Relaxed structures from a DFT study of the reaction Si* + 2 BF3(g) → [2 B in Si's place, with 2 F adsorbed]* + SiF4(g) at a top Si atom (originally bonded to 4 O) on amorphous SiO2 with 1.4 free OH per nm²

They can include metastable forms and reference structures, such as a clean host or a free molecule. Learned potentials proposed many of the starting structures, and made any amorphous part.

A slab (B2F2H8O58Si28), relaxed in r2SCAN+rVV10 with the first 34 atoms held:
98
Lattice="12.0481 0 0 -0.1842 12.0409 0 0 0 30" pbc="T T F"
H 6.495 8.504 6
H 1.397 2.37 6.221
H 5.891 4.253 6.189
H 11.44 11.547 6.235
O 0.269 11.591 6.618
O 0.771 2.226 6.933
O 8.161 3.645 7.092
H 10.633 4.226 7.212
Si 6.606 3.958 7.436
Si 6.571 8.685 7.449
Si 0.771 0.764 7.654
O 7.192 10.182 7.744
H 2.94 4.14 7.884
Si 9.444 3.98 8.027
O 5.941 2.668 8.148
O 7.549 7.546 8.092
O 5.076 8.57 8.086
O 2.237 0.405 8.21
O 6.488 5.182 8.481
O 9.145 0.083 8.704
O 11.695 0.874 8.784
O 9.067 5.368 8.81
O 3.884 10.753 8.875
O 9.703 2.679 8.951
Si 7.654 6.183 8.968
Si 7.948 10.878 9.001
Si 3.326 0.06 9.346
Si 10.2 1.178 9.301
Si 4.285 9.267 9.312
O 8.806 9.659 9.647
O 2.968 8.441 9.835
O 6.863 11.426 10.101
O 5.329 9.28 10.562
O 2.308 11.819 10.685
Si 2.936 4.286 9.37
Si 5.32 2.526 9.626
O 2.864 5.866 9.648
O 4.461 1.165 9.65
O 4.334 3.744 9.984
O 1.746 3.509 10.181
O 7.392 6.421 10.542
O 6.581 2.641 10.623
Si 2.857 7.078 10.694
O 10.482 1.113 10.876
Si 9.082 9.531 11.285
O 9.15 3.279 11.497
O 1.523 6.963 11.612
O 4.177 7.109 11.645
Si 7.726 2.529 11.726
Si 7.058 11.641 11.679
O 8.128 0.949 11.843
Si 1.382 3.267 11.757
O 9.029 7.995 11.788
O 10.474 10.206 11.761
Si 10.445 2.356 11.908
O 11.809 3.209 11.89
Si 5.111 8.413 11.938
Si 7.754 6.999 12.008
O 7.916 10.337 12.092
Si 2.022 0.234 12.179
O 2.051 1.87 12.261
O 6.503 7.885 12.528
O 0.313 11.832 12.528
O 1.892 4.556 12.625
O 5.762 11.986 12.601
Si 1.37 6.072 12.97
O 4.4 9.412 12.96
O 7.184 2.984 13.145
O 8.021 5.848 13.096
Si 11.211 10.837 13.067
O 10.176 1.715 13.345
O 2.815 11.566 13.266
O 11.848 5.986 13.431
O -0.108 9.652 13.899
Si 3.71 10.424 13.998
O 2.232 6.858 14.102
Si 6.215 0.15 14.238
Si 9.239 0.68 14.216
O 10.127 11.466 14.153
B 11.294 5.051 14.268
O 7.64 11.822 14.292
O 9.98 4.932 14.522
Si 8.442 5.449 14.628
Si 7.367 2.71 14.734
O 4.895 11.197 14.847
O 6.116 1.635 14.941
F 0.071 4.193 14.877
O 2.782 9.456 14.912
B 11.609 8.879 14.981
H 9.743 9.437 15.077
O 8.694 1.876 15.226
Si 2.114 8.014 15.243
O 7.513 4.237 15.26
O 10.326 8.765 15.453
O 8.306 6.692 15.632
O 0.543 8.183 15.615
H 9.037 7.325 15.697
F 2.84 7.463 16.518

A slab (B2F2H8O58Si28), relaxed in r2SCAN+rVV10 with the first 34 atoms held:
98
Lattice="12.0481 0 0 -0.1842 12.0409 0 0 0 30" pbc="T T F"
H 6.495 8.504 6
H 1.397 2.37 6.221
H 5.891 4.253 6.189
H 11.44 11.547 6.235
O 0.269 11.591 6.618
O 0.771 2.226 6.933
O 8.161 3.645 7.092
H 10.633 4.226 7.212
Si 6.606 3.958 7.436
Si 6.571 8.685 7.449
Si 0.771 0.764 7.654
O 7.192 10.182 7.744
H 2.94 4.14 7.884
Si 9.444 3.98 8.027
O 5.941 2.668 8.148
O 7.549 7.546 8.092
O 5.076 8.57 8.086
O 2.237 0.405 8.21
O 6.488 5.182 8.481
O 9.145 0.083 8.704
O 11.695 0.874 8.784
O 9.067 5.368 8.81
O 3.884 10.753 8.875
O 9.703 2.679 8.951
Si 7.654 6.183 8.968
Si 7.948 10.878 9.001
Si 3.326 0.06 9.346
Si 10.2 1.178 9.301
Si 4.285 9.267 9.312
O 8.806 9.659 9.647
O 2.968 8.441 9.835
O 6.863 11.426 10.101
O 5.329 9.28 10.562
O 2.308 11.819 10.685
Si 2.931 4.295 9.369
O 4.458 1.17 9.65
Si 5.314 2.533 9.626
O 2.865 5.876 9.64
O 4.329 3.752 9.978
O 1.747 3.535 10.199
O 7.344 6.422 10.532
O 6.555 2.67 10.647
Si 2.85 7.079 10.696
O 10.479 1.125 10.88
Si 9.091 9.516 11.295
O 9.134 3.301 11.471
O 1.522 6.954 11.618
Si 7.726 2.535 11.72
O 4.168 7.112 11.651
Si 7.073 11.644 11.673
O 8.126 0.96 11.8
Si 1.365 3.282 11.768
O 8.994 7.967 11.77
O 10.493 10.132 11.823
Si 10.431 2.383 11.899
O 11.797 3.22 11.867
Si 5.09 8.425 11.933
Si 7.697 7.006 11.99
O 7.93 10.341 12.087
Si 2.015 0.236 12.179
O 2.026 1.874 12.264
O 6.478 7.912 12.54
O 0.321 11.793 12.522
O 5.772 11.985 12.592
O 1.86 4.56 12.669
O 4.374 9.44 12.927
Si 1.354 6.09 12.995
O 7.886 5.823 13.072
Si 11.231 10.803 13.119
O 7.227 2.962 13.17
O 10.129 1.777 13.346
O 2.827 11.601 13.278
O 11.871 5.976 13.472
O -0.059 9.669 13.995
Si 3.728 10.452 13.988
O 2.235 6.878 14.115
O 10.171 11.519 14.147
Si 6.238 0.141 14.222
Si 9.271 0.691 14.23
B 10.754 6.214 14.2
O 7.665 11.847 14.257
O 9.881 5.199 14.53
Si 8.267 5.444 14.609
O 10.473 7.505 14.579
Si 7.38 2.658 14.753
O 4.93 11.187 14.841
O 2.856 9.476 14.932
O 6.117 1.613 14.953
H 9.688 7.589 15.145
B 11.787 9.091 15.225
O 8.709 1.856 15.279
O 7.47 4.191 15.301
Si 2.21 8.028 15.268
O 8.006 6.751 15.549
O 0.703 8.284 15.77
F 10.842 9.551 16.05
H 7.311 6.744 16.209
F 3.042 7.431 16.463

A slab (B2F2H8O58Si28), relaxed in r2SCAN+rVV10 with the first 34 atoms held:
98
Lattice="12.0481 0 0 -0.1842 12.0409 0 0 0 30" pbc="T T F"
H 6.495 8.504 6
H 1.397 2.37 6.221
H 5.891 4.253 6.189
H 11.44 11.547 6.235
O 0.269 11.591 6.618
O 0.771 2.226 6.933
O 8.161 3.645 7.092
H 10.633 4.226 7.212
Si 6.606 3.958 7.436
Si 6.571 8.685 7.449
Si 0.771 0.764 7.654
O 7.192 10.182 7.744
H 2.94 4.14 7.884
Si 9.444 3.98 8.027
O 5.941 2.668 8.148
O 7.549 7.546 8.092
O 5.076 8.57 8.086
O 2.237 0.405 8.21
O 6.488 5.182 8.481
O 9.145 0.083 8.704
O 11.695 0.874 8.784
O 9.067 5.368 8.81
O 3.884 10.753 8.875
O 9.703 2.679 8.951
Si 7.654 6.183 8.968
Si 7.948 10.878 9.001
Si 3.326 0.06 9.346
Si 10.2 1.178 9.301
Si 4.285 9.267 9.312
O 8.806 9.659 9.647
O 2.968 8.441 9.835
O 6.863 11.426 10.101
O 5.329 9.28 10.562
O 2.308 11.819 10.685
Si 2.942 4.301 9.369
Si 5.324 2.52 9.63
O 2.96 5.888 9.604
O 4.474 1.153 9.65
O 4.317 3.717 9.992
O 1.719 3.627 10.219
O 7.357 6.411 10.541
O 6.569 2.657 10.65
Si 2.826 7.074 10.665
O 10.484 1.094 10.871
Si 9.121 9.504 11.289
O 1.401 6.939 11.425
O 9.148 3.252 11.535
Si 7.724 2.499 11.74
O 4.082 7.138 11.702
Si 7.088 11.612 11.674
O 8.13 0.93 11.811
Si 1.34 3.352 11.786
O 8.993 7.966 11.784
O 10.536 10.112 11.802
Si 10.438 2.313 11.927
O 11.779 3.193 11.912
Si 5.051 8.431 11.944
Si 7.695 7.007 12.004
O 7.968 10.33 12.082
Si 2.036 0.304 12.166
O 2.04 1.945 12.238
O 6.446 7.895 12.526
O 0.355 11.831 12.541
O 5.813 11.914 12.634
O 1.742 4.677 12.685
Si 1.089 6.196 12.84
O 4.328 9.444 12.943
O 7.896 5.843 13.111
O 11.541 5.966 13.131
Si 11.342 10.723 13.089
O 7.213 2.904 13.191
O 2.907 11.729 13.237
O 10.194 1.609 13.341
O 0.165 9.526 13.754
O 1.637 7.257 13.959
Si 3.684 10.502 13.965
O 10.27 11.36 14.192
Si 6.286 0.037 14.263
Si 9.341 0.545 14.252
B 11.125 5.347 14.276
O 7.72 11.719 14.301
O 9.859 4.946 14.534
Si 8.301 5.355 14.605
Si 1.278 8.715 14.622
Si 7.428 2.57 14.765
O 2.604 9.639 14.815
O 4.921 11.127 14.863
O 6.187 1.507 14.993
F 0.011 4.99 15.169
O 8.771 1.761 15.255
O 7.484 4.106 15.31
O 10.638 7.602 15.544
O 8.091 6.616 15.627
H 9.737 7.399 15.848
O 0.696 8.476 16.119
H 7.599 6.43 16.43
B 11.501 8.071 16.48
F 11.146 8.152 17.76

A slab (B2F2H8O58Si28), relaxed in r2SCAN+rVV10 with the first 34 atoms held:
98
Lattice="12.0481 0 0 -0.1842 12.0409 0 0 0 30" pbc="T T F"
H 6.495 8.504 6
H 1.397 2.37 6.221
H 5.891 4.253 6.189
H 11.44 11.547 6.235
O 0.269 11.591 6.618
O 0.771 2.226 6.933
O 8.161 3.645 7.092
H 10.633 4.226 7.212
Si 6.606 3.958 7.436
Si 6.571 8.685 7.449
Si 0.771 0.764 7.654
O 7.192 10.182 7.744
H 2.94 4.14 7.884
Si 9.444 3.98 8.027
O 5.941 2.668 8.148
O 7.549 7.546 8.092
O 5.076 8.57 8.086
O 2.237 0.405 8.21
O 6.488 5.182 8.481
O 9.145 0.083 8.704
O 11.695 0.874 8.784
O 9.067 5.368 8.81
O 3.884 10.753 8.875
O 9.703 2.679 8.951
Si 7.654 6.183 8.968
Si 7.948 10.878 9.001
Si 3.326 0.06 9.346
Si 10.2 1.178 9.301
Si 4.285 9.267 9.312
O 8.806 9.659 9.647
O 2.968 8.441 9.835
O 6.863 11.426 10.101
O 5.329 9.28 10.562
O 2.308 11.819 10.685
Si 2.898 4.281 9.384
Si 5.316 2.531 9.618
O 2.925 5.868 9.636
O 4.485 1.147 9.66
O 4.277 3.694 10.002
O 1.67 3.578 10.226
O 6.628 2.751 10.532
O 7.35 6.457 10.523
Si 2.819 7.073 10.686
O 10.404 1.034 10.887
Si 9.199 9.54 11.257
O 1.417 6.887 11.485
O 10.721 9.963 11.621
Si 7.675 2.623 11.726
O 9.185 3.234 11.705
O 4.091 7.157 11.706
Si 7.136 11.665 11.675
Si 1.31 3.26 11.799
O 9.003 8.023 11.771
O 8.017 1.057 11.856
Si 5.059 8.449 11.949
Si 10.388 2.159 12.045
O 11.769 2.999 12.02
Si 7.71 7.07 11.969
O 8.176 10.499 12.092
Si 2.092 0.275 12.173
O 2.091 1.903 12.254
O 6.471 7.955 12.52
O 0.423 11.751 12.488
O 1.723 4.575 12.685
O 5.848 11.857 12.654
Si 1.155 6.101 12.896
Si 11.671 10.394 12.86
O 6.951 3.19 13.025
O 7.949 5.901 13.034
O 4.379 9.459 12.977
O 11.613 5.994 13.312
O 0.672 9.228 13.253
O 2.93 11.697 13.265
O 10.132 1.37 13.443
O 1.905 7.036 14.007
Si 3.731 10.499 14.012
O 10.738 10.708 14.158
Si 6.217 0.188 14.261
B 11.065 5.203 14.293
Si 1.485 8.541 14.501
O 7.646 11.978 14.491
Si 7.091 2.943 14.612
Si 8.213 5.622 14.61
Si 9.136 0.933 14.658
O 9.772 5.192 14.686
O 5.98 1.728 14.816
F 11.88 4.354 14.929
O 2.711 9.567 14.874
O 4.914 11.227 14.903
O 8.49 2.325 15.16
O 7.161 4.471 15.172
B 10.776 11.278 15.386
O 8.031 6.945 15.516
O 10.103 0.216 15.751
O 0.575 8.29 15.806
H 7.179 7.11 15.922
H 0.297 9.061 16.307
F 11.672 10.872 16.294
